Relaxed structures: amorphous Si81Ca19 oxynitride with 16% N

A learned potential made each cell by melting and quenching, and DFT then relaxed it at 0 K.

A cell of the glass, with its volume free (Ca7N10O52Si30), relaxed in r2SCAN+rVV10:
99
Lattice="11.0529 0 0 0 11.0529 0 0 0 11.0529" pbc="T T T"
Si 4.427 9.869 0.021
N 6.346 2.324 0.059
Si 9.159 3.845 0.129
O 10.698 10.785 0.082
N 9.755 5.402 0.206
O 4.606 5.158 0.485
O 3.136 7.186 0.647
O 4.576 0.31 0.656
O 3.696 2.74 0.702
Si 10.575 1.183 0.799
O 1.764 4.934 0.862
Si 1.673 6.501 1.043
O 5.199 8.969 1.17
O 1.005 1.464 1.396
N 8.287 3.699 1.538
Si 6.823 8.835 1.475
Ca 1.539 10.25 1.48
O 7.521 10.332 1.547
Si 4.221 4.044 1.562
Si 6.889 2.874 1.661
O 9.438 1.035 1.944
O 5.66 3.78 2.262
Ca 8.621 5.84 2.268
O 1.163 7.009 2.526
Si 8.098 0.408 2.571
N 7.266 7.749 2.617
N 6.896 1.598 2.865
O 3.294 4.142 2.894
Ca 1.108 2.094 3.552
O 1.63 10.93 3.738
Si 0.452 7.271 3.957
O 0.105 8.851 4.026
O 8.492 10.808 3.984
O 10.127 6.403 4.178
Si 6.853 7.591 4.235
Si 6.133 1.62 4.4
O 4.687 2.367 4.388
Si 3.839 3.767 4.386
O 10.464 2.917 4.496
O 7.695 6.179 4.72
N 5.279 7.617 4.754
Si 0.876 10.071 4.886
O 6.039 11.044 4.885
O 2.407 3.377 5.081
O 4.416 5.018 5.166
O 1.377 6.811 5.203
O 7.557 8.745 5.207
Si 7.565 10.33 5.223
Si 9.127 6.059 5.48
O 10.795 11.021 5.606
O 6.939 2.273 5.665
Si 4.76 6.486 5.822
Ca 4.236 9.724 5.921
Si 10.21 3.174 6.031
N 1.874 9.38 6.049
O 9.455 4.646 6.163
Si 2 7.772 6.367
O 3.554 7.336 6.58
Si 2.087 3.526 6.679
O 9.238 7.153 6.705
N 8.086 10.973 6.684
Si 9.825 0.279 6.883
Si 7.742 1.618 6.935
N 9.398 1.982 6.937
O 0.567 3.137 6.895
O 5.65 6.009 7.105
O 2.233 5.044 7.192
O 3.2 2.637 7.403
O 3.533 11.016 7.645
O 1.43 7.436 7.893
Si 8.595 7.193 8.186
O 10.379 10.564 8.184
O 6.979 1.891 8.338
Si 3.269 1.345 8.403
Si 1.81 5.944 8.45
O 7.756 5.878 8.543
O 7.499 8.415 8.495
Si 6.132 5.68 8.588
Ca 1.573 10.132 8.699
O 5.864 4.17 9.07
O 0.479 5.384 9.192
O 1.918 1.295 9.283
O 9.782 7.442 9.295
O 4.491 1.71 9.424
O 3.062 5.855 9.451
Si 6.863 2.961 9.573
N 5.472 6.865 9.719
Si 6.38 8.306 9.729
O 5.401 9.604 9.746
O 8.333 3.55 9.798
Ca 9.185 9.795 9.897
Si 10.622 6.315 10.236
Si 4.063 6.36 10.627
Ca 1.499 3.085 10.7
O 2.875 9.692 10.756
Si 4.767 1.731 10.994
O 10.29 2.571 11.014
O 0.634 7.281 11.047
O 7.418 8.423 11.003

A cell of the glass, with its volume free (Ca7N10O52Si30), relaxed in r2SCAN+rVV10:
99
Lattice="11.186 0 0 0 11.186 0 0 0 11.186" pbc="T T T"
O 2.527 4.535 0.092
O 5.1 4.705 0.242
O 9.714 7.418 0.184
O 5.522 1.446 0.316
O 0.784 2.596 0.294
O 1.451 10.832 0.416
Ca 7.458 2.382 0.47
Si 0.989 4.133 0.728
O 7.146 7.447 0.919
Si 5.095 11.184 0.853
O 8.542 0.509 0.972
Si 3.733 4.976 1.078
Si 2.474 7.673 1.124
Si 7.758 10.263 1.113
O 0.916 7.264 1.191
Ca 10.804 0.838 1.304
Si 8.676 7.605 1.429
O 3.572 6.527 1.608
O 3.658 0.256 1.658
N 6.17 10.27 1.737
Si 2.281 10.575 1.771
O 8.755 9.146 1.942
O 2.813 8.991 2.013
O 8.64 3.482 2.284
Ca 5.446 8.099 2.252
O 3.828 4.044 2.422
N 1.128 4.539 2.359
O 9.061 6.382 2.469
O 1.317 11.086 2.947
Si 8.368 4.998 3.037
Si 2.32 3.657 3.098
O 2.251 2.079 3.25
O 6.84 5.154 3.328
N 10.806 2.035 3.44
Si 9.452 2.879 3.718
O 8.716 11.011 3.935
Si 0.994 1.212 4.069
O 4.813 7.007 4.08
O 9.438 4.513 4.237
Ca 5.018 4.786 4.362
Ca 0.243 5.616 4.391
O 2.603 4.245 4.637
O 8.285 2.25 4.723
O 10.207 8.884 4.771
Si 9.987 10.483 4.857
O 0.225 0.003 4.99
Si 8.106 0.707 5.217
Si 4.712 7.464 5.588
N 1.726 1.822 5.719
O 6.596 0.511 5.757
O 3.559 8.561 5.821
Si 1.94 3.484 5.982
O 0.593 4.277 6.236
O 0.049 6.906 6.226
O 6.124 7.939 6.192
Si 10.239 8.134 6.232
N 9.178 11.111 6.291
O 4.238 6.077 6.376
O 8.722 7.603 6.421
O 2.163 10.512 6.698
Si 1.578 0.779 7.047
Si 3.407 9.59 7.056
Si 5.872 0.404 7.208
N 3.138 3.816 7.226
Si 7.322 7.524 7.22
O 4.755 10.449 7.189
O 5.105 1.844 7.348
O 10.671 9.241 7.362
O 7.091 5.931 7.577
Si 10.124 10.767 7.645
Si 3.561 5.414 7.685
O 0.188 0.601 7.86
Si 3.8 2.477 8.043
Ca 11.074 5.43 7.965
O 2.6 1.39 8.28
O 2.272 6.247 8.266
O 6.85 0.109 8.457
N 3.179 8.799 8.54
N 7.355 8.523 8.568
O 9.206 4.721 8.755
Si 7.745 5.249 8.933
O 4.616 5.407 8.904
O 9.274 10.747 9.004
Si 7.779 10.082 9.129
Si 2.111 7.602 9.224
O 6.755 3.977 9.514
O 4.243 2.949 9.551
O 0.519 7.331 9.641
Si 5.197 4.256 9.872
O 7.508 6.382 10.053
Si 4.08 8.922 10.054
O 5.364 7.994 10.339
Si 7.021 7.951 10.308
O 4.348 10.413 10.643
N 2.834 7.929 10.716
N 7.612 9.568 10.722
Ca 2.667 1.395 10.799
O 0.005 5.173 11.067
Si 11.154 6.796 11.121

A cell of the glass, with its volume free (Ca7N10O52Si30), relaxed in r2SCAN+rVV10:
99
Lattice="11.1454 0 0 0 11.1454 0 0 0 11.1454" pbc="T T T"
Si 1.028 7.244 0.102
O 6.812 4.416 0.323
O 8.747 2.619 0.367
Ca 10.924 3.601 0.427
N 3.803 5.748 0.464
N 2.402 3.648 0.616
Si 3.951 7.437 0.643
O 2.395 7.981 0.576
O 9.348 9.52 0.72
Si 3.51 2.288 0.761
Si 7.847 10.105 0.788
O 0.071 6.611 1.249
O 7.753 0.445 1.342
N 4.71 3.231 1.586
O 6.907 9.091 1.635
Si 6.298 3.83 1.724
Si 3.578 4.552 1.663
O 2.9 1.18 1.819
O 4.716 10.415 1.906
Si 8.559 1.735 2.028
O 10.305 1.757 1.983
O 4.561 7.755 2.15
O 7.398 2.884 2.437
Si 5.491 9.037 2.401
O 6.181 5.198 2.639
Si 3.622 0.127 2.791
O 0.645 8.515 2.819
Si 0.012 6.991 2.853
O 3.241 4.985 3.15
O 9.577 7.217 3.304
O 2.603 10.212 3.414
Si 10.471 1.239 3.6
N 8.772 1.176 3.793
N 0.64 5.79 3.757
Si 1.108 9.682 3.817
O 0.107 10.937 3.767
O 4.502 0.886 3.941
O 5.758 9.114 4.012
Si 6.469 5.223 4.207
Si 2.128 5.422 4.288
N 11.119 2.47 4.545
O 8.073 5.423 4.586
Si 8.94 6.853 4.728
O 6.056 3.764 4.751
O 5.716 6.49 4.885
O 2.902 6.709 5.037
Si 6.218 8.008 5.122
O 7.836 8.023 5.079
Ca 9.024 3.213 5.161
O 2.331 1.378 5.303
O 2.17 4.101 5.33
O 1.243 8.973 5.28
Si 3.882 1.051 5.434
Si 1.319 2.678 5.452
Ca 7.661 11.097 5.496
O 9.931 6.721 5.951
Si 2.029 7.749 6.023
Si 5.927 3.083 6.226
O 4.234 10.817 6.177
O 4.512 2.272 6.301
O 5.686 8.557 6.532
N 7.238 2.133 6.592
O 3.201 8.479 6.918
O 1.029 2.536 7.094
O 5.737 4.433 7.128
N 1.34 6.703 7.078
Si 4.428 9.493 7.085
O 10.686 4.618 7.243
Si 10.93 6.244 7.164
Ca 3.542 5.684 7.421
O 7.631 10.08 7.588
O 9.546 2.472 7.669
Si 10.959 3.213 8.007
Si 7.951 2.33 8.116
O 7.726 6.086 8.374
Si 6.467 4.996 8.512
O 10.241 6.806 8.511
O 4.776 9.866 8.57
Ca 2.494 2.219 8.862
O 5.305 6.004 8.97
Si 8.138 10.62 8.978
O 7.991 1.062 9.122
N 7.268 3.562 9.098
O 3.082 4.3 9.118
Ca 6.323 8.041 9.111
O 9.628 10.048 9.342
Si 9.039 6.245 9.413
O 0.411 2.988 9.471
O 8.666 7.683 10.187
O 1.423 5.933 10.342
N 9.324 4.943 10.379
Si 9.802 8.859 10.439
O 7.223 10.102 10.354
O 3.809 1.477 10.55
Si 2.695 4.917 10.541
O 0.182 8.377 10.466
Si 8.098 3.841 10.642
Ca 4.8 10.567 10.591
O 4.852 8.311 10.81

A cell of the glass, with its volume free (Ca7N10O52Si30), relaxed in r2SCAN+rVV10:
99
Lattice="11.0663 0 0 0 11.0663 0 0 0 11.0663" pbc="T T T"
Si 6.38 0.267 0.127
Si 0.986 0.004 0.24
N 4.108 8.385 0.545
O 3.263 5.332 0.568
O 10.928 3.423 0.78
Si 4.755 4.68 0.772
Ca 7.814 5.475 0.821
O 10.704 8.002 0.753
Si 9.824 9.343 0.863
O 5.061 0.581 1.026
N 2.071 1.004 1.007
N 4.469 3.089 0.971
N 6.889 7.683 0.987
O 7.683 0.476 1.051
O 0.722 5.68 1.228
O 10.831 10.56 1.297
O 8.681 2.774 1.846
Ca 2.096 3.387 1.829
Si 0.622 7.195 1.754
Si 4.942 1.902 2.033
O 5.473 5.319 2.134
O 2.068 7.75 2.09
Si 3.521 8.466 2.192
O 8.829 9.214 2.151
Si 10.158 3.349 2.265
Si 7.881 1.447 2.366
Si 7.593 8.137 2.396
Si 2.626 0.33 2.501
O 9.676 4.865 2.722
O 6.39 2.009 2.783
N 3.451 9.962 2.854
O 8.315 6.83 3.089
N 3.681 1.603 3.186
O 10.913 7.231 3.185
N 0.218 2.773 3.278
O 4.323 7.356 3.382
O 8.685 0.736 3.513
O 1.374 0.339 3.603
Si 9.725 6.212 3.619
O 6.613 8.632 3.607
Si 4.788 5.42 3.651
Ca 10.359 10.265 3.783
N 3.703 4.245 3.982
Si 0.723 1.687 4.392
Si 5.59 7.743 4.491
Si 3.493 2.688 4.569
N 5.848 6.091 4.859
Ca 4.133 10.774 4.967
O 2.015 2.319 5.216
O 9.97 6.071 5.187
O 10.85 0.897 5.429
O 9.275 9.587 5.529
O 6.401 10.851 5.536
Ca 8.406 0.91 5.711
O 4.413 1.927 5.745
O 5.29 8.569 5.842
O 5.923 3.778 6.119
Si 6.371 5.296 6.342
O 2.629 10.201 6.6
N 7.998 5.222 6.725
Si 9.462 6.074 6.731
Si 6.161 9.777 6.673
O 9.189 2.571 6.914
Si 5.271 2.582 7.003
Si 9.086 9.091 7.009
Ca 1.019 0.604 7.307
O 9.544 7.571 7.319
O 7.5 9.253 7.443
O 6.601 1.673 7.469
Si 8.829 3.93 7.611
O 10.151 4.96 7.728
O 5.663 5.864 7.685
O 5.043 10.31 7.725
O 10.018 10.089 7.996
Si 3.427 10.206 8.007
O 4.45 2.959 8.285
O 2.806 0.396 8.808
Si 7.401 1.912 8.875
O 7.932 3.46 8.967
O 3.301 8.881 8.957
O 8.602 0.853 9.127
O 3.593 5.739 9.113
Si 5.187 6.042 9.194
Si 9.712 10.811 9.429
O 5.671 7.516 9.623
O 0.056 0.422 9.951
O 1.225 4.714 10.024
O 6.338 1.465 10.058
Ca 3.879 1.82 10.071
Si 2.461 5.746 10.25
O 1.9 7.239 10.386
O 5.7 5.124 10.537
Si 2.802 8.599 10.458
O 9.195 9.702 10.49
O 6.202 9.885 10.555
O 9.6 5.435 10.678
O 1.71 9.683 10.903
Si 5.766 8.359 11.026
Si 10.999 4.864 11.059

A cell of the glass, with its volume free (Ca7N10O54Si31), relaxed in r2SCAN+rVV10:
102
Lattice="11.2325 0 0 0 11.2325 0 0 0 11.2325" pbc="T T T"
O 10.47 0.507 0.148
Si 0.68 1.237 0.052
Si 10.47 3.673 0.512
O 7.651 5.829 0.458
O 1.905 0.325 0.573
O 9.136 2.733 0.621
Si 9.031 1.083 0.79
O 0.525 2.673 0.839
Si 4.643 3.812 1.312
N 10.304 5.131 1.404
Si 2.572 7.889 1.419
Si 8.762 5.875 1.618
O 3.973 5.207 1.784
O 8.959 7.481 1.921
O 3.771 2.619 1.959
O 6.146 3.815 1.963
N 1.551 6.69 1.958
O 1.964 9.316 2.127
Si 2.018 10.923 2.082
N 9.105 0.675 2.451
Si 0.327 5.766 2.478
O 3.853 7.752 2.517
O 0.638 0.2 2.753
O 3.226 0.307 2.935
O 8.149 5.231 2.995
Si 4.199 6.25 3.029
Si 6.608 4.73 3.221
O 10.28 9.408 3.198
Si 10.4 11.019 3.195
O 5.817 6.167 3.303
Si 9.684 7.926 3.273
Si 3.741 1.801 3.404
O 0.539 4.528 3.566
O 10.831 6.844 3.605
O 5.307 1.637 3.822
O 9.588 3.001 3.915
Si 8.998 1.495 4.011
Ca 1.843 7.744 4.19
O 3.417 6.024 4.428
O 10.152 0.495 4.639
Si 10.839 3.753 4.644
O 8.695 7.837 4.587
N 3.004 2.491 4.736
N 6.423 4.019 4.729
N 7.6 1.345 4.928
Si 6.241 2.365 4.917
O 0.439 2.686 5.52
O 10.142 4.807 5.729
O 8.441 10.194 5.699
Si 1.861 1.922 5.78
Ca 7.716 5.784 5.827
O 1.654 0.279 5.916
Ca 4.146 4.399 5.862
Si 9.033 8.762 5.89
O 2.639 9.001 5.87
Si 7.348 0.064 6.055
O 10.614 8.974 6.2
O 5.976 10.532 6.212
O 5.626 2.27 6.5
Ca 4.831 8.685 6.465
O 5.665 6.408 6.72
Si 2.215 10.26 6.759
O 8.378 7.897 7.095
O 2.216 2.276 7.372
Si 10.154 4.475 7.373
O 7.691 0.929 7.492
O 9.519 3.075 7.655
O 3.523 10.582 7.7
Si 10.785 9.405 7.807
Si 6.341 1.788 7.886
O 0.435 4.768 7.908
O 9.175 5.703 7.933
O 1.131 9.794 7.935
O 4.417 4.707 8.306
Si 5.143 6.281 8.261
O 9.719 10.397 8.407
Si 9.124 7.252 8.483
O 10.659 7.906 8.509
O 5.638 0.614 8.725
N 4.315 7.681 8.684
Ca 9.592 1.355 8.949
O 6.451 3.04 8.896
Si 2.126 2.137 8.968
Si 4.213 11.198 9.037
Ca 1.824 7.729 9.223
O 3.326 1.213 9.547
Si 5.486 4.202 9.528
Si 0.828 4.658 9.511
N 6.241 5.722 9.486
O 0.791 1.398 9.623
O 2.08 3.599 9.62
N 8.239 7.724 9.772
Ca 7.362 9.974 9.852
O 4.723 10.011 10.015
O 10.694 3.977 10.159
O 1.179 6.013 10.171
Si 4.463 8.356 10.273
Si 7.064 6.805 10.504
O 4.825 3.718 10.922
O 7.991 0.508 10.96
O 5.93 7.95 10.968
N 3.056 8.185 11.107
